Relaxed structures from a DFT study of XeF2 adsorbed on chlorinated monoclinic HfO2(-111), with 2.3 terminal Cl and 6.9 bridging Cl per nm²

They can include metastable forms and reference structures, such as a clean host or a free molecule. Learned potentials proposed many of the starting structures, and made any amorphous part.

A slab (Cl24F2Hf36O60Xe), relaxed in r2SCAN+rVV10 with the first 42 atoms held:
123
Lattice="11.8704 0 0 -4.9449 11.0328 0 0 0 32" pbc="T T F"
Cl 4.511 2.11 5
Cl -1.092 5.788 5.001
Cl 5.171 9.465 5
Cl -0.351 2.509 5.469
Cl 5.913 6.187 5.468
Cl 0.31 9.863 5.469
Cl 7.944 3.608 5.684
Cl 2.34 7.286 5.684
Cl -3.265 10.963 5.684
Cl 7.888 0.628 5.99
Cl 2.283 4.305 5.99
Cl -3.322 7.982 5.99
O 10.39 0.469 7.192
Hf 9.594 2.335 7.177
O 4.785 4.146 7.191
Hf 3.989 6.012 7.177
O -0.821 7.824 7.192
Hf -1.616 9.69 7.177
Hf 3.752 2.41 7.281
Hf -1.853 6.087 7.281
Hf 4.412 9.765 7.281
O 4.139 0.48 7.472
O -1.466 4.158 7.473
O 4.799 7.835 7.473
Hf 6.124 0.074 7.667
Hf 0.519 3.752 7.667
Hf 6.784 7.429 7.666
O 1.78 2.051 7.759
O 8.045 5.729 7.76
O 2.44 9.406 7.759
Hf 0.452 0.42 7.875
Hf 6.717 4.098 7.874
Hf 1.112 7.775 7.874
O 5.896 2.092 8.122
O 0.29 5.77 8.122
O 6.556 9.447 8.122
O -0.585 2.196 8.509
O 5.681 5.873 8.509
O 0.076 9.551 8.509
O 8.383 2.891 8.671
O 2.777 6.569 8.671
O -2.828 10.246 8.671
O 3.76 2.922 9.387
O -1.846 6.599 9.387
O 4.421 10.277 9.389
O 6.625 0.19 9.748
O 1.018 3.868 9.747
O 7.284 7.546 9.748
O 0.228 0.289 9.985
O 6.495 3.967 9.986
O 0.889 7.645 9.985
Hf 5.439 2.033 10.284
Hf -0.167 5.71 10.282
Hf 6.1 9.386 10.282
O 4.193 0.409 10.448
O -1.415 4.087 10.45
O 4.852 7.764 10.448
Hf -0.274 2.315 10.622
Hf 5.991 5.995 10.627
Hf 0.387 9.67 10.623
Hf 8.527 3.477 10.667
Hf 2.923 7.156 10.668
Hf -2.681 10.835 10.665
O 9.672 1.69 10.83
O 4.067 5.37 10.831
O -1.538 9.047 10.83
Hf 8.428 0.06 10.981
Hf 2.825 3.739 10.979
Hf -2.781 7.416 10.979
O 1.755 1.822 11.293
O 8.016 5.499 11.297
O 2.415 9.175 11.295
O 7.238 1.907 11.518
O 1.634 5.588 11.51
O -3.97 9.266 11.511
O 4.497 2.843 11.883
O -1.11 6.518 11.881
O 5.154 10.189 11.887
O -0.123 2.908 12.64
O 0.539 10.261 12.643
O 6.133 6.587 12.652
O -2.36 10.947 12.747
O 8.843 3.584 12.751
O 3.245 7.267 12.753
O 2.373 3.681 13.142
O -3.232 7.358 13.141
O 3.034 11.03 13.146
Hf 1.549 1.681 13.41
Hf 7.808 5.358 13.414
Hf 2.209 9.03 13.412
O 0.209 0.066 13.493
O 6.473 3.734 13.509
O 0.863 7.416 13.498
Hf 7.732 2.021 13.571
Hf 2.125 5.702 13.564
Hf -3.475 9.382 13.561
O 9.717 1.618 13.81
O 4.111 5.303 13.819
O -1.492 8.98 13.81
Hf 4.5 3.372 13.993
Hf -1.108 7.048 13.988
Hf 5.164 10.718 13.983
O 3.464 1.632 14.117
Hf -1.357 3.444 14.133
O -2.147 5.308 14.114
O 4.117 8.982 14.145
Hf -0.693 10.802 14.136
Hf 4.915 7.12 14.163
Cl 6.659 8.834 15.243
Cl 5.988 1.466 15.266
Cl 0.372 5.135 15.251
Cl 0.314 2.165 15.604
Cl 6.597 5.853 15.607
Cl 0.975 9.523 15.61
Cl 8.591 3.257 15.811
Cl 2.93 6.914 15.788
Cl -2.616 10.617 15.81
Cl 9.402 0.002 16.294
Cl 3.797 3.665 16.295
Cl -1.805 7.342 16.289
F 5.231 7.868 17.587
Xe 3.915 8.53 18.962
F 2.626 9.17 20.329

A slab (Cl24F2Hf36O60Xe), relaxed in r2SCAN+rVV10 with the first 42 atoms held:
123
Lattice="11.8704 0 0 -4.9449 11.0328 0 0 0 32" pbc="T T F"
Cl 4.511 2.11 5
Cl -1.092 5.788 5.001
Cl 5.171 9.465 5
Cl -0.351 2.509 5.469
Cl 5.913 6.187 5.468
Cl 0.31 9.863 5.469
Cl 7.944 3.608 5.684
Cl 2.34 7.286 5.684
Cl -3.265 10.963 5.684
Cl 7.888 0.628 5.99
Cl 2.283 4.305 5.99
Cl -3.322 7.982 5.99
O 10.39 0.469 7.192
Hf 9.594 2.335 7.177
O 4.785 4.146 7.191
Hf 3.989 6.012 7.177
O -0.821 7.824 7.192
Hf -1.616 9.69 7.177
Hf 3.752 2.41 7.281
Hf -1.853 6.087 7.281
Hf 4.412 9.765 7.281
O 4.139 0.48 7.472
O -1.466 4.158 7.473
O 4.799 7.835 7.473
Hf 6.124 0.074 7.667
Hf 0.519 3.752 7.667
Hf 6.784 7.429 7.666
O 1.78 2.051 7.759
O 8.045 5.729 7.76
O 2.44 9.406 7.759
Hf 0.452 0.42 7.875
Hf 6.717 4.098 7.874
Hf 1.112 7.775 7.874
O 5.896 2.092 8.122
O 0.29 5.77 8.122
O 6.556 9.447 8.122
O -0.585 2.196 8.509
O 5.681 5.873 8.509
O 0.076 9.551 8.509
O 8.383 2.891 8.671
O 2.777 6.569 8.671
O -2.828 10.246 8.671
O 3.76 2.922 9.389
O -1.846 6.599 9.389
O 4.421 10.276 9.386
O 6.623 0.19 9.747
O 1.02 3.867 9.747
O 7.283 7.545 9.747
O 0.23 0.29 9.986
O 6.494 3.968 9.984
O 0.889 7.644 9.986
Hf 5.438 2.032 10.281
Hf -0.167 5.711 10.284
Hf 6.101 9.386 10.283
O 4.192 0.409 10.45
O -1.411 4.087 10.448
O 4.851 7.764 10.45
Hf -0.272 2.315 10.624
Hf 5.992 5.993 10.623
Hf 0.385 9.672 10.626
Hf 8.53 3.481 10.663
Hf 2.922 7.154 10.667
Hf -2.683 10.833 10.669
O 9.673 1.692 10.831
O 4.066 5.367 10.83
O -1.538 9.047 10.829
Hf 8.43 0.06 10.976
Hf 2.822 3.737 10.982
Hf -2.781 7.418 10.982
O 1.755 1.82 11.298
O 8.02 5.499 11.293
O 2.412 9.175 11.294
O 7.241 1.913 11.508
O 1.633 5.583 11.518
O -3.971 9.264 11.513
O 4.496 2.838 11.885
O -1.11 6.52 11.884
O 5.156 10.194 11.881
O -0.121 2.908 12.644
O 6.14 6.584 12.642
O 8.853 3.592 12.746
O 0.53 10.26 12.65
O 3.238 7.261 12.75
O -2.363 10.943 12.753
O 7.98 0.003 13.135
O 2.374 3.675 13.15
O -3.236 7.357 13.146
Hf 1.548 1.673 13.417
Hf 7.815 5.358 13.41
Hf 2.202 9.034 13.41
O 0.201 0.06 13.497
O 6.476 3.742 13.498
O 0.868 7.41 13.508
Hf 7.74 2.027 13.552
Hf 2.126 5.699 13.57
Hf -3.481 9.38 13.573
O 9.72 1.625 13.812
O 4.11 5.297 13.815
O -1.494 8.976 13.809
Hf 4.504 3.366 13.984
Hf -1.105 7.047 13.995
Hf 5.155 10.724 13.985
O 3.461 1.628 14.136
Hf -1.351 3.445 14.139
O -2.141 5.307 14.12
Hf 4.909 7.121 14.136
O 4.116 8.984 14.113
Hf -0.698 10.795 14.16
Cl 6.003 1.459 15.222
Cl 0.385 5.142 15.269
Cl 6.63 8.824 15.26
Cl 0.31 2.165 15.61
Cl 6.586 5.851 15.604
Cl 0.987 9.519 15.605
Cl 8.585 3.26 15.811
Cl 2.99 6.929 15.816
Cl -2.664 10.599 15.786
Cl 3.842 3.663 16.305
Cl -1.811 7.346 16.291
Cl 4.421 11.02 16.284
F 4.516 0.478 17.621
Xe 5.791 1.464 18.828
F 7.05 2.425 20.025

A slab (Cl24F2Hf36O60Xe), relaxed in r2SCAN+rVV10 with the first 42 atoms held:
123
Lattice="11.8704 0 0 -4.9449 11.0328 0 0 0 32" pbc="T T F"
Cl 4.511 2.11 5
Cl -1.092 5.788 5.001
Cl 5.171 9.465 5
Cl -0.351 2.509 5.469
Cl 5.913 6.187 5.468
Cl 0.31 9.863 5.469
Cl 7.944 3.608 5.684
Cl 2.34 7.286 5.684
Cl -3.265 10.963 5.684
Cl 7.888 0.628 5.99
Cl 2.283 4.305 5.99
Cl -3.322 7.982 5.99
O 10.39 0.469 7.192
Hf 9.594 2.335 7.177
O 4.785 4.146 7.191
Hf 3.989 6.012 7.177
O -0.821 7.824 7.192
Hf -1.616 9.69 7.177
Hf 3.752 2.41 7.281
Hf -1.853 6.087 7.281
Hf 4.412 9.765 7.281
O 4.139 0.48 7.472
O -1.466 4.158 7.473
O 4.799 7.835 7.473
Hf 6.124 0.074 7.667
Hf 0.519 3.752 7.667
Hf 6.784 7.429 7.666
O 1.78 2.051 7.759
O 8.045 5.729 7.76
O 2.44 9.406 7.759
Hf 0.452 0.42 7.875
Hf 6.717 4.098 7.874
Hf 1.112 7.775 7.874
O 5.896 2.092 8.122
O 0.29 5.77 8.122
O 6.556 9.447 8.122
O -0.585 2.196 8.509
O 5.681 5.873 8.509
O 0.076 9.551 8.509
O 8.383 2.891 8.671
O 2.777 6.569 8.671
O -2.828 10.246 8.671
O 3.76 2.922 9.389
O -1.846 6.599 9.389
O 4.421 10.276 9.386
O 6.624 0.19 9.747
O 1.02 3.867 9.747
O 7.283 7.545 9.747
O 0.23 0.29 9.986
O 6.494 3.968 9.984
O 0.889 7.644 9.986
Hf 5.439 2.032 10.281
Hf -0.167 5.711 10.284
Hf 6.101 9.386 10.283
O 4.192 0.409 10.45
O -1.411 4.087 10.448
O 4.851 7.764 10.45
Hf -0.272 2.315 10.624
Hf 5.992 5.993 10.623
Hf 0.385 9.672 10.627
Hf 8.53 3.481 10.663
Hf 2.922 7.154 10.667
Hf -2.683 10.833 10.669
O 9.673 1.692 10.831
O 4.066 5.367 10.83
O -1.538 9.047 10.829
Hf 8.43 0.06 10.976
Hf 2.823 3.737 10.982
Hf -2.781 7.418 10.982
O 1.755 1.82 11.298
O 8.02 5.499 11.294
O 2.412 9.175 11.294
O 7.241 1.913 11.508
O 1.633 5.583 11.518
O -3.971 9.264 11.513
O 4.496 2.837 11.885
O -1.109 6.52 11.884
O 5.156 10.194 11.882
O -0.121 2.908 12.645
O 6.14 6.583 12.642
O 8.853 3.592 12.746
O 0.53 10.259 12.65
O 3.238 7.261 12.751
O -2.363 10.943 12.753
O 7.98 0.003 13.135
O 2.374 3.675 13.15
O -3.236 7.357 13.146
Hf 1.548 1.673 13.417
Hf 7.815 5.359 13.411
Hf 2.202 9.034 13.41
O 0.202 0.06 13.498
O 6.475 3.742 13.498
O 0.868 7.41 13.509
Hf 7.74 2.027 13.553
Hf 2.126 5.699 13.57
Hf -3.481 9.38 13.573
O 9.72 1.624 13.812
O 4.11 5.297 13.815
O -1.494 8.976 13.809
Hf 4.504 3.366 13.985
Hf -1.105 7.048 13.995
Hf 5.155 10.723 13.985
O 3.461 1.628 14.136
Hf -1.351 3.445 14.139
O -2.141 5.307 14.121
Hf 4.909 7.122 14.136
O 4.116 8.984 14.114
Hf -0.698 10.795 14.16
Cl 6.004 1.458 15.222
Cl 0.385 5.142 15.269
Cl 6.63 8.825 15.26
Cl 0.31 2.165 15.61
Cl 6.586 5.851 15.604
Cl 0.987 9.518 15.605
Cl 8.585 3.26 15.811
Cl 2.991 6.929 15.817
Cl -2.662 10.598 15.787
Cl 3.845 3.663 16.307
Cl -1.811 7.346 16.292
Cl 4.421 11.02 16.285
F 4.525 0.479 17.628
Xe 5.796 1.479 18.828
F 7.05 2.454 20.018

A slab (Cl24F2Hf36O60Xe), relaxed in r2SCAN+rVV10 with the first 42 atoms held:
123
Lattice="11.8704 0 0 -4.9449 11.0328 0 0 0 32" pbc="T T F"
Cl 4.511 2.11 5
Cl -1.092 5.788 5.001
Cl 5.171 9.465 5
Cl -0.351 2.509 5.469
Cl 5.913 6.187 5.468
Cl 0.31 9.863 5.469
Cl 7.944 3.608 5.684
Cl 2.34 7.286 5.684
Cl -3.265 10.963 5.684
Cl 7.888 0.628 5.99
Cl 2.283 4.305 5.99
Cl -3.322 7.982 5.99
O 10.39 0.469 7.192
Hf 9.594 2.335 7.177
O 4.785 4.146 7.191
Hf 3.989 6.012 7.177
O -0.821 7.824 7.192
Hf -1.616 9.69 7.177
Hf 3.752 2.41 7.281
Hf -1.853 6.087 7.281
Hf 4.412 9.765 7.281
O 4.139 0.48 7.472
O -1.466 4.158 7.473
O 4.799 7.835 7.473
Hf 6.124 0.074 7.667
Hf 0.519 3.752 7.667
Hf 6.784 7.429 7.666
O 1.78 2.051 7.759
O 8.045 5.729 7.76
O 2.44 9.406 7.759
Hf 0.452 0.42 7.875
Hf 6.717 4.098 7.874
Hf 1.112 7.775 7.874
O 5.896 2.092 8.122
O 0.29 5.77 8.122
O 6.556 9.447 8.122
O -0.585 2.196 8.509
O 5.681 5.873 8.509
O 0.076 9.551 8.509
O 8.383 2.891 8.671
O 2.777 6.569 8.671
O -2.828 10.246 8.671
O 3.755 2.944 9.369
O -1.848 6.593 9.395
O 4.431 10.261 9.377
O 6.614 0.183 9.728
O 7.294 7.542 9.746
O 1.014 3.879 9.76
O 0.226 0.282 9.996
O 6.494 3.981 9.982
O 0.893 7.65 9.98
Hf 5.422 2.041 10.268
Hf -0.162 5.715 10.28
Hf 6.132 9.374 10.255
O 4.186 0.407 10.437
O 4.867 7.771 10.449
O -1.399 4.086 10.467
Hf 6.002 5.989 10.645
Hf 0.373 9.667 10.617
Hf -0.285 2.328 10.692
Hf 8.533 3.491 10.666
Hf 2.936 7.168 10.656
Hf -2.689 10.837 10.673
O 9.667 1.668 10.836
O 4.074 5.381 10.847
O -1.543 9.048 10.828
Hf 8.393 0.076 10.914
Hf 2.815 3.748 10.965
Hf -2.776 7.404 11
O 1.753 1.832 11.279
O 8.037 5.489 11.32
O 2.417 9.185 11.276
O 7.219 1.911 11.453
O 1.648 5.62 11.512
O -3.97 9.248 11.532
O 4.456 2.819 11.856
O -1.088 6.54 11.88
O 5.17 10.205 11.865
O 0.566 10.291 12.638
O 8.896 3.494 12.704
O 6.159 6.616 12.651
O -0.207 2.752 12.754
O 3.283 7.331 12.757
O -2.367 10.937 12.758
O 8.031 0.047 13.056
O 2.37 3.702 13.127
O -3.219 7.335 13.177
O 6.4 3.767 13.335
Hf 1.528 1.695 13.41
Hf 7.847 5.288 13.449
Hf 2.213 9.066 13.392
O 0.214 0.032 13.504
Hf 7.699 2.078 13.501
O 0.898 7.457 13.494
Hf 2.145 5.734 13.552
Hf -3.444 9.354 13.588
O 4.116 5.336 13.814
O -1.456 8.968 13.779
Hf 5.162 10.74 13.81
Hf 4.483 3.39 13.955
Hf -1.081 7.02 13.986
O 3.479 1.634 14.115
O -2.095 5.27 14.083
Hf 4.927 7.152 14.133
Hf -0.691 10.812 14.13
O 4.114 9.071 14.218
O 9.555 1.546 14.334
Hf -1.44 3.393 14.489
F 8.219 3.536 14.998
Cl 0.469 5.174 15.242
Cl 6.037 1.523 15.254
Cl 6.614 8.894 15.291
Cl 0.574 2.118 15.639
Cl 6.594 5.869 15.594
Cl 1.011 9.565 15.601
Cl 3.036 6.966 15.838
Cl -2.545 10.534 15.838
Cl 3.872 3.688 16.284
Cl -1.817 7.317 16.272
F -1.6 3.647 16.38
Cl 4.365 10.595 16.77
Cl 8.726 1.305 17.604
Xe 7.766 4.092 18.743

A slab (Cl24Hf36O60), relaxed in r2SCAN+rVV10 with the first 42 atoms held:
120
Lattice="11.8704 0 0 -4.9449 11.0328 0 0 0 28" pbc="T T F"
Cl 4.511 2.11 5
Cl -1.092 5.788 5.001
Cl 5.171 9.465 5
Cl -0.351 2.509 5.469
Cl 5.913 6.187 5.468
Cl 0.31 9.863 5.469
Cl 7.944 3.608 5.684
Cl 2.34 7.286 5.684
Cl -3.265 10.963 5.684
Cl 7.888 0.628 5.99
Cl 2.283 4.305 5.99
Cl -3.322 7.982 5.99
O 10.39 0.469 7.192
Hf 9.594 2.335 7.177
O 4.785 4.146 7.191
Hf 3.989 6.012 7.177
O -0.821 7.824 7.192
Hf -1.616 9.69 7.177
Hf 3.752 2.41 7.281
Hf -1.853 6.087 7.281
Hf 4.412 9.765 7.281
O 4.139 0.48 7.472
O -1.466 4.158 7.473
O 4.799 7.835 7.473
Hf 6.124 0.074 7.667
Hf 0.519 3.752 7.667
Hf 6.784 7.429 7.666
O 1.78 2.051 7.759
O 8.045 5.729 7.76
O 2.44 9.406 7.759
Hf 0.452 0.42 7.875
Hf 6.717 4.098 7.874
Hf 1.112 7.775 7.874
O 5.896 2.092 8.122
O 0.29 5.77 8.122
O 6.556 9.447 8.122
O -0.585 2.196 8.509
O 5.681 5.873 8.509
O 0.076 9.551 8.509
O 8.383 2.891 8.671
O 2.777 6.569 8.671
O -2.828 10.246 8.671
O 3.777 2.925 9.397
O -1.832 6.624 9.356
O 4.408 10.279 9.389
O 1.023 3.86 9.738
O 7.266 7.547 9.745
O 6.637 0.193 9.752
O 0.231 0.305 9.972
O 6.491 3.963 10.01
O 0.896 7.655 9.986
Hf 5.459 2.036 10.301
Hf -0.163 5.709 10.284
Hf 6.085 9.392 10.26
O 4.21 0.406 10.419
O -1.422 4.093 10.429
O 4.852 7.769 10.474
Hf -0.28 2.32 10.609
Hf 0.41 9.659 10.614
Hf -2.659 10.866 10.623
Hf 8.525 3.481 10.664
Hf 5.983 6.026 10.707
Hf 2.921 7.17 10.688
O 9.667 1.699 10.817
O 4.07 5.365 10.88
Hf -2.764 7.411 10.93
O -1.523 9.067 10.899
Hf 8.436 0.056 11.003
Hf 2.834 3.739 10.966
O 1.766 1.833 11.266
O 8.029 5.522 11.263
O 2.417 9.19 11.322
O -3.965 9.292 11.415
O 7.243 1.889 11.55
O 1.616 5.571 11.486
O 4.483 2.772 11.93
O -1.119 6.519 11.85
O 5.173 10.213 11.879
O -0.096 2.949 12.62
O 0.529 10.264 12.638
O 8.832 3.595 12.749
O 3.168 7.258 12.733
O -2.32 10.973 12.726
O 6.135 6.543 12.772
O 2.439 3.697 13.144
O -3.156 7.433 13.093
O 3.047 10.986 13.194
O 0.234 0.121 13.409
Hf 1.554 1.73 13.367
Hf 7.787 5.374 13.384
O 0.74 7.495 13.439
Hf -3.527 9.428 13.403
Hf 2.103 5.741 13.526
Hf 2.265 8.982 13.474
Hf 7.749 2.017 13.591
O 6.458 3.75 13.564
O 9.739 1.615 13.743
O 4.086 5.351 14.04
Hf -1.181 7.138 14.025
Hf 5.185 10.712 13.993
Hf 4.462 3.389 14.051
Hf -1.362 3.468 14.105
O -2.12 5.352 14.08
O 4.273 8.894 14.12
Hf -0.643 10.832 14.074
O 3.352 1.585 14.342
O -1.72 9.17 14.286
Hf 4.957 7.078 14.668
Cl 5.975 1.498 15.244
Cl 0.39 5.029 15.186
Cl 6.948 9.105 15.351
Cl 0.337 2.057 15.578
Cl 7.066 5.947 15.623
Cl 2.542 7.112 15.612
Cl 0.904 9.621 15.625
Cl 8.678 3.199 15.823
Cl 4.337 11.014 16.229
Cl 3.972 3.703 16.401
Cl -1.531 7.232 16.404
Cl 5.018 7.483 17.07
